Relaxed point defects in Ti2GeSi3 (Pmmn)

Each is one defect in a periodic cell, named by the atoms that it adds and removes. Nearby atoms may have rearranged, and its site needn't be the most stable one. Unless it was free, the lattice is the bulk crystal's, which may come from another functional.

One interstitial Ga atom (GaGe16Si48Ti32), relaxed in r2SCAN with the lattice free:
97
Lattice="-7.136 0 13.888 -14.272 -7.2145 13.888 28.544 0 -27.776" pbc="T T T"
Si 22.275 -2.678 -20.853
Si 24.086 -0.888 -20.856
Ti 20.518 -2.707 -18.868
Si 22.304 -0.901 -18.267
Ge 18.737 -2.705 -16.59
Ti 16.95 -4.504 -15.936
Ti 16.95 -0.898 -15.935
Ti 20.513 -0.903 -15.94
Si 15.16 -4.502 -13.956
Si 16.95 -2.692 -13.949
Si 15.163 -0.896 -13.94
Si 18.737 -0.896 -13.94
Ti 15.148 -2.678 -11.953
Ge 16.95 -0.888 -11.252
Ge 13.397 -4.506 -11.241
Ge 13.368 -0.908 -11.241
Si 13.382 -2.707 -9.55
Ti 11.595 -4.512 -8.956
Ti 15.169 -0.903 -8.956
Ti 11.588 -0.898 -8.909
Si 8.048 -6.314 -6.974
Si 11.581 -6.314 -6.974
Si 9.814 -4.526 -6.968
Si 13.352 -4.475 -6.96
Si 8.003 -2.736 -6.965
Si 11.625 -2.736 -6.965
Si 13.412 -0.939 -6.96
Si 9.814 -1.18 -6.879
Ti 9.814 -6.314 -4.982
Ti 6.246 -2.707 -4.98
Ti 6.28 -6.314 -4.948
Ti 9.814 -2.745 -4.946
Si 8.032 -4.513 -4.379
Si 11.597 -4.513 -4.379
Si 8.03 -0.905 -4.385
Si 11.599 -0.905 -4.385
Ge 4.456 -6.314 -2.718
Ge 8.033 -6.314 -2.697
Ge 4.465 -2.709 -2.702
Ge 8.027 -2.705 -2.702
Ti 6.241 -4.511 -2.052
Ti 6.252 -0.903 -2.052
Ti 2.678 -4.516 -2.047
Ti 2.678 -0.91 -2.048
Si 6.24 -6.314 -0.057
Si 0.891 -4.518 -0.052
Si 4.465 -4.518 -0.052
Si 2.678 -2.722 -0.061
Si 6.246 -2.707 -0.057
Si 0.888 -0.912 -0.068
Si 4.469 -0.912 -0.068
Si 2.678 -6.314 -0.042
Ti 0.876 -2.736 1.935
Ti 4.481 -2.736 1.935
Ti 0.884 -6.314 1.956
Ti 4.473 -6.314 1.956
Ge 2.678 -1.002 2.464
Ge -0.904 -4.506 2.647
Ge 2.678 -4.526 2.636
Ge -0.875 -0.908 2.647
Si -0.889 -6.314 4.311
Si 2.678 -6.314 4.331
Si -0.89 -2.707 4.338
Si 2.678 -2.7 4.282
Ti 0.898 -4.512 4.932
Ti -2.677 -0.903 4.932
Ti -2.684 -4.517 4.979
Ti 0.905 -0.898 4.979
Si -4.458 -6.314 6.087
Si -0.86 -4.475 6.928
Si -2.647 -2.678 6.923
Si -0.92 -0.939 6.928
Si -6.534 -6.314 6.993
Si -2.382 -6.314 6.993
Si -4.458 -4.234 7.009
Ti -4.458 -6.314 8.811
Ti -8.06 -6.314 8.94
Ti -4.458 -2.669 8.942
Si -6.242 -4.509 9.503
Si -2.673 -4.509 9.503
Si -2.675 -0.901 9.509
Ge -9.813 -6.314 11.191
Ge -6.236 -6.314 11.17
Ge -6.245 -2.709 11.186
Ti -8.02 -4.511 11.836
Si -11.594 -6.314 13.81
Si -8.019 -6.314 13.831
Si -9.803 -4.502 13.82
Si -8.026 -2.707 13.831
Ti -13.399 -6.314 15.778
Ti -9.789 -6.314 15.778
Ti -9.791 -2.678 15.823
Ge -11.594 -4.412 16.352
Ga -11.594 -6.314 17.735
Si -15.163 -6.314 18.199
Si -11.594 -2.714 18.17
Ti -13.367 -4.517 18.867
